Relaxed surfaces of Sr3Ge5MgO14 (P321)

Miller indices refer to the conventional cell with roughly a = 8.3 Å, c = 5.0 Å. A slab's termination, or an adsorbate's site, needn't be the most stable one. Unless it was free, the lattice is the bulk crystal's, which may come from another functional.

A (10-10) slab (10 Ge, 2 Mg, 28 O and 6 Sr atoms), relaxed in r2SCAN with the first 20 atoms held:
46
Lattice="5.1621 0 0 0 8.2456 0 0 0 30.2081" pbc="T T F"
O 3.859 2.643 12.219
O 3.859 5.457 12.472
O 1.712 7.311 12.626
O 1.303 4.269 13.158
Ge 2.581 3.126 13.26
O 1.712 1.583 13.748
Ge 2.506 0 13.914
O 4.21 0 13.914
Sr 0 5.838 14.504
O 3.45 3.475 14.841
O 1.712 7.598 15.367
Sr 0 1.715 15.704
O 0.952 4.123 16.294
Ge 2.656 4.123 16.294
O 3.45 5.705 16.46
Ge 2.581 7.249 16.948
O 3.859 0.146 17.05
O 3.45 3.188 17.582
O 1.303 1.334 17.736
O 1.303 6.766 17.989
O 3.32 7.299 7.732
Sr 0.026 6.129 8.637
Ge 2.755 8.184 9.062
O 1.075 8.209 9.354
O 3.579 1.502 9.457
O 3.972 4.234 9.922
Ge 3.018 2.886 10.36
O 3.578 7.319 10.487
O 1.359 5.519 10.591
O 1.415 2.703 10.934
Sr 0.122 0.637 11.453
Mg 0.146 4.258 11.505
Ge 2.647 6.188 11.494
Mg 5.016 0.135 18.703
Ge 2.515 2.066 18.714
Sr 5.04 4.759 18.755
O 3.747 6.826 19.274
O 3.803 1.396 19.617
O 1.584 3.197 19.721
Ge 2.145 7.009 19.848
O 1.19 0.112 20.286
O 1.583 5.625 20.752
O 4.088 4.087 20.854
Ge 2.407 4.061 21.146
Sr 5.136 2.007 21.571
O 1.842 3.176 22.476

A (11-21) slab (20 Ge, 4 Mg, 56 O and 12 Sr atoms), relaxed in r2SCAN with the first 38 atoms held:
92
Lattice="9.7281 0 0 -0.7552 9.6988 0 0 0 28.3909" pbc="T T F"
Ge 0.575 4.126 11.891
O 8.54 4.361 11.902
Ge 4.149 0.979 11.984
O 0.703 2.368 12.126
Sr 7.519 1.986 12.208
Sr 1.397 7.651 12.208
O 6.047 5.526 12.297
O 8.78 7.099 12.621
Ge 7.693 5.773 12.717
Ge 5.158 8.118 12.717
O 5.362 0.151 12.986
Sr 4.025 4.35 13.007
O 1.479 5.103 12.954
O 3.228 1.881 13.21
O 0.435 9.604 13.32
O 3.685 7.244 13.38
Mg 8.218 8.882 13.549
Ge 1.459 1.577 13.602
O 6.396 7.923 13.891
O 5.984 2.963 14.143
O 8.534 1.101 14.248
O 7.858 5.233 14.465
O 1.169 2.645 14.914
Ge 3.314 7.087 15.113
O 1.551 7.322 15.123
Ge 6.888 3.94 15.206
O 3.442 5.329 15.347
Sr 4.891 0.913 15.43
Sr 0.53 4.947 15.43
O 8.786 8.487 15.518
O 2.546 0.361 15.843
Ge 8.653 1.38 15.938
Ge 0.704 8.734 15.938
O 8.101 3.112 16.208
Sr 6.764 7.311 16.229
O 4.218 8.064 16.176
O 5.968 4.842 16.432
O 3.93 2.866 16.541
O -0.249 6.499 7.856
O 1.507 9.052 8.125
O 3.469 5.973 8.326
O 5.604 1.444 8.667
Ge 0.574 7.712 8.691
O 6.628 9.027 8.849
Ge 7.246 1.031 8.946
Sr 3.683 8.404 8.943
Sr 8.389 4.774 9.011
O 3.205 2.897 9.065
O 8.501 2.078 9.331
O 6.03 4.169 9.409
Ge 4.832 2.956 9.531
Sr 1.455 1.28 9.561
Ge 2.52 5.306 9.596
O -0.455 8.678 9.874
O 1.635 6.901 9.958
O 1.004 4.288 10.127
O 7.288 6.624 10.09
Ge 7.599 8.293 10.292
Mg 5.45 5.868 10.432
O 3.229 0.047 10.897
O 3.675 5.008 10.854
O 4.934 7.805 11.025
O 5.118 2.274 11.228
O 7.248 9.395 11.59
O 7.177 0.537 16.525
Mg 1.907 2.117 16.723
Ge 4.037 4.664 16.896
O 0.161 1.241 17.114
O 2.094 4.309 17.464
O 8.762 6.003 17.454
O 0.796 8.337 17.744
O 4.232 5.851 18.134
O 5.08 0.609 18.156
Ge 6.859 0.363 18.269
O 6.233 8.307 18.336
Ge 4.197 2.156 18.373
O 2.608 1.624 18.648
Ge -0.169 7.055 18.563
Sr 7.76 3.915 18.654
Sr 3.398 7.975 18.742
O 5.306 3.273 18.997
Ge 1.66 4.535 19.239
O 7.751 1.374 19.278
O 1.198 6.306 19.394
Sr 0.404 1.071 19.503
O 0.283 3.513 19.482
O 8.456 7.886 19.744
Mg 4.765 4.977 19.843
O 6.636 5.676 19.859
Ge 6.656 7.406 19.898
O 2.993 4.399 20.298
O 5.241 7.926 20.703

A (21-31) slab (25 Ge, 5 Mg, 70 O and 15 Sr atoms), relaxed in r2SCAN with the first 39 atoms held:
115
Lattice="9.7281 0 0 1.984 13.0631 0 0 0 26.555" pbc="T T F"
O 8.534 3.623 11.292
O 3.442 7.991 11.315
O 6.424 13.026 11.328
O 4.218 10.846 11.443
Ge 6.888 6.61 11.52
Sr 10.259 7.642 11.489
O 1.169 5.284 11.557
O 7.151 0.747 11.655
Sr 6.764 10.13 11.68
Sr 4.891 3.732 12.484
O 5.968 7.787 12.486
O 8.101 6.055 12.695
Ge 8.653 4.31 12.861
Ge 4.198 7.589 12.94
O 10.598 11.344 12.875
Ge 4.069 0.238 13.045
O 2.306 0.468 12.998
O 2.546 3.299 13.02
O 9.541 1.694 13.093
O 3.93 5.899 13.079
O 8.723 9.065 13.123
Ge 1.459 2.038 13.439
Mg 1.984 5.256 13.479
O 7.179 3.627 13.72
O 1.545 7.287 13.684
O 6.181 11.655 13.706
O 4.973 1.447 13.834
O 3.908 8.947 13.949
Ge 9.627 10.274 13.912
Sr 3.27 11.306 13.88
O 9.89 4.411 14.047
Sr 7.519 0.73 14.071
Sr 7.63 7.396 14.875
O 8.707 11.45 14.877
O 10.841 9.718 15.087
O 1.625 1.945 15.267
Ge 1.664 7.974 15.253
Ge 6.938 11.253 15.332
O 5.046 4.132 15.39
O 4.582 9.936 6.585
Sr 2.231 10.407 7.208
O 2.833 12.608 7.975
O 8.688 9.194 8.093
Ge 5.286 9.546 8.063
O 10.064 11.7 8.103
O 5.144 4.319 8.194
O 3.259 1.924 8.278
O 8.47 6.252 8.288
O 6.038 7.854 8.251
Ge 10.144 5.886 8.661
Ge 7.762 7.915 8.665
Mg 8.262 11.146 8.723
Ge 11.027 13.041 8.667
O 1.587 7.054 8.842
O 8.443 1.555 9.041
Ge 4.213 3.097 8.98
O 10.277 4.229 8.991
O 3.705 9.253 8.979
O 7.633 13.014 8.969
Sr 7.39 3.755 9.112
O 6.28 10.518 9.087
Sr 4.126 6.34 9.234
Sr 4.752 13.016 9.397
O 3.231 4.17 10.128
O 5.415 2.461 10.266
Ge 5.89 0.715 10.464
O 7.831 7.753 10.478
O 11.387 12.621 10.49
Ge 1.538 3.839 10.618
O 6.001 5.45 10.676
Ge 3.325 9.632 10.665
O 1.559 9.824 10.661
O 8.775 10.963 10.691
O 1.244 2.166 10.772
Mg 9.036 1.622 11.106
Ge 10.387 11.33 11.085
Ge 6.795 3.845 15.443
O 5.3 6.997 15.394
O 11.468 12.702 15.532
O 2.615 5.314 15.566
O 6.892 9.543 15.757
Ge 4.26 5.712 15.884
Mg 4.66 8.894 15.868
O 4.734 10.984 15.974
Sr 4.025 1.772 16.109
O 6.88 2.205 16.118
O 9.944 7.273 16.09
O 7.693 5.088 16.19
Ge 0.668 0.869 16.317
O 6.942 12.657 16.318
O 2.926 8.076 16.417
Sr 10.22 4.512 16.664
O 9.393 2.008 17.211
O 2.023 0.342 17.289
Sr 10.415 11.132 17.356
Ge 4.382 11.66 17.621
O 4.545 5.583 17.722
O 7.779 7.816 17.655
Ge 6.945 9.373 17.666
Ge 7.668 1.872 17.777
Ge 9.56 7.526 17.859
O 5.32 8.899 17.904
O 7.209 0.247 18.148
O 8.099 10.56 18.077
O 2.932 10.886 18.181
Mg 7.421 12.395 18.218
O 4.435 2.757 18.257
Ge 3.587 4.191 18.342
O 9.428 5.973 18.545
O 10.485 8.817 18.469
Sr 7.092 5.459 18.553
O 2.017 4.558 18.698
O 5.686 11.741 18.727
O 7.457 3.209 18.776
Sr 3.097 8.597 18.753

A (02-21) slab (20 Ge, 4 Mg, 56 O and 12 Sr atoms), relaxed in r2SCAN with the first 38 atoms held:
92
Lattice="8.2456 0 0 -4.1228 12.5532 0 0 0 27.0282" pbc="T T F"
O 3.475 0.657 11.392
O 0.146 10.487 11.555
Ge 4.123 11.906 11.618
Sr 1.715 2.556 11.656
O 4.123 3.675 11.713
Ge -0.997 5.386 12.101
O 3.188 6.461 12.074
Mg 0 8.491 12.15
Sr 4.816 8.491 12.15
O 3.188 10.521 12.225
Ge -0.997 11.596 12.198
O 0 0.754 12.587
Sr 5.838 1.873 12.643
Ge 4.123 5.076 12.682
O 0.146 6.495 12.744
O -0.648 3.772 12.907
O 5.705 5.823 12.997
O -1.48 9.173 13.455
Ge 1.993 10.614 13.618
O 1.334 12.198 13.573
O 1.334 9.029 13.663
O -1.48 12.055 13.781
O 1.583 2.852 14.239
O 3.475 4.902 14.329
O 4.269 2.179 14.492
Ge 0 3.599 14.554
Sr 1.715 6.801 14.593
O 4.123 7.92 14.649
Ge -0.997 9.632 15.038
O 3.188 10.707 15.011
Sr 0.693 0.183 15.086
Mg 4.123 0.183 15.086
Ge 3.126 3.288 15.135
O 7.311 2.213 15.162
O 0 5 15.523
Sr 5.838 6.119 15.58
Ge 4.123 9.321 15.618
O 0.146 10.741 15.681
O 1.394 3.698 7.719
O 1.221 0.514 7.84
O 6.486 1.985 7.836
O 5.808 7.021 7.849
Ge 1.564 2.114 8.26
O -0.5 9.169 8.422
Sr -2.228 10.897 8.603
O 0.3 6.353 8.657
Ge -0.899 7.537 8.738
O 0.063 11.942 8.862
Ge 4.711 7.622 9.087
Ge 7.174 1.252 9.188
O 3.17 2.178 9.195
Sr 4.901 4.009 9.204
Mg 0.268 4.499 9.168
O 4.06 9.203 9.161
O 3.554 6.325 9.434
Sr 1.581 10.068 9.474
O 0.306 2.275 9.735
Ge 4.164 0.811 9.757
O 3.429 12.172 9.95
O 5.702 1.575 10.272
O -2.065 7.691 10.267
O -1.386 4.813 10.509
Ge 2.111 6.423 10.585
O 1.502 4.816 10.678
O 1.376 7.975 10.704
O -2.548 11.148 11.288
O -0.822 8.05 15.823
O -2.575 10.202 15.866
O 5.389 0.748 16.617
Ge 6.214 2.254 16.615
O 5.528 3.819 16.576
O 2.569 3.757 16.686
O 1.542 7.518 16.847
O 1.913 0.939 17.117
O 4.151 6.165 17.242
O 3.724 8.973 17.385
Ge -0.123 7.836 17.489
Mg 4.111 4.275 17.827
Sr 1.459 11.132 17.785
O -0.685 2.362 17.853
Ge 3.011 7.289 17.877
O -0.923 6.413 17.98
Sr 0.68 4.722 18.065
Ge 0.43 1.042 18.237
O 3.882 12.02 18.151
O -0.201 9.312 18.35
Sr -2.259 10.539 18.392
Ge 3.07 1.258 18.648
O 4.08 2.606 18.82
O -0.531 12.192 18.892
O 2.293 6.554 19.235
O 1.481 1.587 19.536
